Relaxed structures: Fm-3m SrF2(111) on I4/mcm KInTe2(110)

3 cells of SrF2(111) on 1 of KInTe2(110), with [11-2] along [1-1-1]; the film is strained by +3.7% and −0.5% in the plane and −1.3% along its normal. The learned potential PET-MAD placed the film on the substrate, for up to three pairs of terminations. DFT then relaxed up to 6 Å on each side of the interface, with the rest of the substrate held and the rest of the film rigid, and the same atoms of each slab alone.

The interface (36 F, 8 In, 8 K, 18 Sr and 16 Te atoms), relaxed in r2SCAN+rVV10:
86
Lattice="7.1144 0 0 -3.3325 6.2857 0 0 0 57.6" pbc="T T F"
K 2.844 4.709 6.932
Te 4.513 1.57 7.402
In 3.546 0.027 9.592
In -1.644 3.112 9.596
Te 1.112 3.625 9.631
Te -2.544 5.8 9.632
Te 4.505 1.569 11.747
K 0.945 1.571 12.654
K 2.836 4.714 12.654
Te -0.721 4.714 13.549
In 3.557 0 15.702
Te 6.348 0.461 15.702
Te 2.657 2.682 15.702
In -1.666 3.143 15.702
Te -0.721 4.714 17.856
K 0.945 1.571 18.751
K 2.836 4.714 18.751
Te 4.503 1.571 19.645
In 3.557 0 21.799
In -1.666 3.143 21.799
Te 1.125 3.604 21.799
Te -2.566 5.824 21.799
Te 4.503 1.571 23.952
K 0.945 1.571 24.847
K 2.836 4.714 24.847
Te -0.721 4.704 25.727
Te 6.346 0.445 27.837
Te 2.697 2.672 27.927
In -1.648 3.132 27.88
In 0.243 6.281 27.854
Te -0.583 4.659 30.019
K 0.927 1.365 30.599
F 2.791 0.889 32.637
F -0.535 2.677 32.719
F 3.024 4.983 32.767
Sr -1.714 4.916 33.409
Sr 5.205 0.745 33.475
Sr 1.788 2.932 33.556
F 0.537 0.736 34.293
F 4.165 2.868 34.288
F 0.612 4.99 34.28
F 5.226 0.731 35.927
F -1.728 4.911 35.923
F 1.756 2.853 35.963
Sr 0.497 0.732 36.734
Sr 4.144 2.849 36.755
Sr 0.632 4.947 36.76
F 2.874 0.757 37.549
F -0.608 2.852 37.549
F 3.024 4.947 37.549
F 0.491 0.738 39.226
F 4.124 2.833 39.226
F 0.641 4.928 39.226
Sr 2.869 0.748 40.032
Sr -0.613 2.843 40.032
Sr 3.019 4.939 40.032
F 5.246 0.757 40.839
F 1.764 2.852 40.839
F -1.719 4.947 40.839
F 2.863 0.738 42.516
F -0.619 2.833 42.516
F 3.013 4.928 42.516
Sr 5.241 0.748 43.323
Sr 1.759 2.843 43.323
Sr -1.724 4.939 43.323
F 0.503 0.757 44.129
F 4.135 2.852 44.129
F 0.653 4.947 44.129
F 5.234 0.738 45.806
F 1.752 2.833 45.806
F -1.73 4.928 45.806
Sr 0.494 0.746 46.615
Sr 4.126 2.841 46.615
Sr 0.644 4.936 46.615
F 2.874 0.756 47.429
F -0.608 2.851 47.429
F 3.024 4.946 47.429
F 0.486 0.723 49.077
F 4.118 2.818 49.077
F 0.636 4.913 49.077
Sr 2.861 0.731 49.886
Sr -0.621 2.826 49.886
Sr 3.011 4.922 49.886
F 5.231 0.727 50.669
F 1.748 2.822 50.669
F -1.734 4.917 50.669

The strained slab of Fm-3m SrF2(111) alone (36 F and 18 Sr atoms), relaxed in r2SCAN+rVV10:
54
Lattice="7.1144 0 0 -3.3325 6.2857 0 0 0 32" pbc="T T F"
F 2.891 0.754 7.013
F -0.591 2.85 7.009
F 3.041 4.946 7.008
Sr 5.257 0.746 7.791
Sr 1.773 2.842 7.791
Sr -1.707 4.938 7.792
F 0.521 0.759 8.601
F 4.153 2.854 8.599
F 0.673 4.947 8.602
F 5.246 0.727 10.247
F 1.763 2.819 10.249
F -1.718 4.919 10.247
Sr 0.507 0.738 11.062
Sr 4.138 2.831 11.062
Sr 0.657 4.927 11.064
F 2.885 0.746 11.871
F -0.597 2.841 11.871
F 3.035 4.936 11.871
F 0.502 0.727 13.549
F 4.134 2.822 13.549
F 0.652 4.917 13.549
Sr 2.88 0.737 14.355
Sr -0.602 2.832 14.355
Sr 3.03 4.928 14.355
F 5.257 0.746 15.161
F 1.774 2.841 15.161
F -1.708 4.936 15.161
F 2.874 0.727 16.839
F -0.609 2.822 16.839
F 3.023 4.917 16.839
Sr 5.252 0.737 17.645
Sr 1.769 2.832 17.645
Sr -1.713 4.928 17.645
F 0.514 0.746 18.451
F 4.146 2.841 18.451
F 0.663 4.936 18.451
F 5.245 0.727 20.129
F 1.763 2.822 20.129
F -1.719 4.917 20.129
Sr 0.504 0.735 20.938
Sr 4.137 2.83 20.938
Sr 0.654 4.926 20.938
F 2.885 0.745 21.752
F -0.598 2.84 21.752
F 3.034 4.935 21.752
F 0.497 0.712 23.399
F 4.129 2.807 23.399
F 0.647 4.902 23.399
Sr 2.872 0.72 24.209
Sr -0.61 2.815 24.209
Sr 3.022 4.911 24.209
F 5.242 0.716 24.992
F 1.759 2.811 24.992
F -1.723 4.906 24.992
